Relaxed structures: Al0.625Ga0.375As0.125Sb0.875/In0.875Ga0.125As on In0.875Ga0.125As(110)

Each layer is strained to the substrate's lattice, and an alloy is one quasirandom cell.

Bulk Al0.625Ga0.375As0.125Sb0.875, strained in its (110) plane (10 Al, 2 As, 6 Ga and 14 Sb atoms), relaxed in r2SCAN+rVV10:
32
Lattice="8.5305 0 0 0 12.064 0 0 0 8.6558" pbc="T T T"
Al 8.526 0.003 1.085
Al 4.271 0.174 1.088
Sb 2.162 4.456 1.084
Sb 6.365 4.45 1.087
Al 4.267 6.038 1.086
Al 8.526 5.992 1.086
Sb 2.176 10.609 1.094
Sb 6.357 10.595 1.079
Ga 6.301 2.937 3.25
Sb -0.001 7.553 3.247
Sb 4.264 7.553 3.247
Ga 2.147 9.093 3.247
Ga 6.382 9.091 3.243
As 4.277 1.496 3.251
Sb 8.525 1.506 3.256
Al 2.251 2.928 3.253
Ga 8.526 0.007 5.409
Ga 4.271 0.143 5.403
Sb 2.164 4.465 5.411
Sb 6.364 4.457 5.403
Al 4.267 6.042 5.405
Al 8.525 5.993 5.406
Sb 2.162 10.612 5.4
Sb 6.37 10.6 5.408
Sb 0 1.503 7.566
As 4.265 1.485 7.57
Al 2.249 2.927 7.569
Al 6.281 2.923 7.567
Sb 4.269 7.541 7.573
Sb 8.518 7.541 7.573
Al 2.143 9.093 7.577
Ga 6.379 9.088 7.571

A superlattice of the two layers (20 Al, 36 As, 16 Ga, 28 In and 28 Sb atoms), relaxed in r2SCAN:
128
Lattice="8.5305 0 0 0 12.064 0 0 0 34.3744" pbc="T T T"
Al 8.507 0.088 1.02
Al 4.288 6.189 0.992
Al 8.503 6.174 1.013
Sb 6.376 10.601 1.045
Al 4.286 0.169 1.14
Sb 2.15 4.644 1.089
Sb 6.376 4.594 1.13
Sb 2.149 10.688 1.172
As 4.28 1.599 3.232
Sb 8.521 1.603 3.197
Al 2.247 3.043 3.22
Sb 4.265 7.648 3.209
Sb 8.529 7.635 3.246
Ga 6.305 3.047 3.266
Ga 2.136 9.173 3.306
Ga 6.392 9.176 3.259
Ga 0 0.123 5.373
Ga 4.269 0.251 5.391
Sb 2.168 4.542 5.408
Sb 6.361 4.548 5.425
Al -0.001 6.068 5.393
Al 4.264 6.131 5.369
Sb 2.162 10.72 5.428
Sb 6.373 10.713 5.401
Sb 0.001 1.603 7.546
Sb 4.268 7.638 7.538
Sb 8.519 7.637 7.547
As 4.266 1.58 7.566
Al 2.253 3.022 7.577
Al 6.28 3.017 7.586
Al 2.143 9.19 7.592
Ga 6.378 9.191 7.564
Al 8.528 0.096 9.715
Al 4.273 0.265 9.727
Sb 2.164 4.557 9.744
Al 4.269 6.139 9.714
Al 8.527 6.093 9.717
Sb 6.359 10.687 9.74
Sb 6.367 4.552 9.752
Sb 2.177 10.703 9.764
As 4.279 1.596 11.874
Sb 8.526 1.606 11.881
Al 2.254 3.028 11.92
Ga 6.301 3.039 11.92
Sb 4.265 7.649 11.878
Sb 0.002 7.651 11.875
Ga 2.15 9.191 11.922
Ga 6.383 9.189 11.918
Ga 8.529 0.105 14.028
Ga 4.272 0.247 14.011
Al -0.001 6.075 14.015
Al 4.268 6.137 14.033
Sb 2.169 4.552 14.095
Sb 6.364 4.551 14.082
Sb 2.166 10.708 14.079
Sb 6.371 10.696 14.092
As 4.268 1.6 16.142
Sb 0.002 1.611 16.173
Sb 4.265 7.634 16.198
Sb 8.528 7.625 16.164
Al 2.247 3.028 16.282
Al 6.288 3.027 16.268
Al 2.137 9.18 16.265
Ga 6.39 9.161 16.267
As 6.376 4.35 18.328
As 2.152 10.492 18.311
As 6.38 10.479 18.331
In 4.271 12.053 18.299
As 2.159 4.342 18.35
In 0.003 5.886 18.374
In 4.267 5.91 18.399
In 8.527 11.978 18.378
In 6.376 2.868 20.512
As 4.266 7.432 20.522
As 0 7.468 20.494
In 2.159 8.982 20.472
In 6.372 8.984 20.516
As 4.275 1.286 20.625
As 8.527 1.376 20.552
In 2.159 2.871 20.552
As 6.403 4.431 22.619
As 2.128 4.471 22.648
As 2.226 10.522 22.618
In 4.286 5.968 22.687
In 8.509 5.992 22.666
As 6.3 10.442 22.744
Ga 4.278 11.918 22.673
In 8.51 11.921 22.687
As 4.262 1.317 24.685
In 2.152 2.899 24.746
In 6.377 2.888 24.737
In 2.146 8.973 24.748
As 0.002 1.405 24.793
As 4.361 7.528 24.801
As 8.424 7.56 24.784
Ga 6.371 8.981 24.768
As 6.391 10.379 26.815
As 2.14 4.421 26.893
As 6.385 4.387 26.899
In 4.281 5.949 26.91
In 8.508 5.959 26.909
As 2.131 10.458 26.904
In 4.281 11.949 26.921
In 8.508 11.939 26.915
As 8.523 1.376 29.071
In 2.154 2.887 29.052
In 6.379 2.881 29.054
As 4.265 7.436 29.066
As 8.529 7.47 29.08
In 2.152 8.977 29.059
In 6.377 8.977 29.053
As 4.277 1.292 29.189
As 6.403 4.427 31.167
As 2.126 4.456 31.167
In 4.281 5.954 31.226
In 8.512 5.981 31.243
As 2.229 10.54 31.177
In 8.514 11.937 31.231
As 6.303 10.462 31.257
Ga 4.279 11.933 31.26
As 4.263 1.315 33.308
In 2.16 2.905 33.269
In 6.371 2.895 33.282
As 4.363 7.543 33.334
In 2.156 9.009 33.31
Ga 6.364 9.01 33.276
As 0.002 1.413 33.353
As 8.428 7.582 33.356
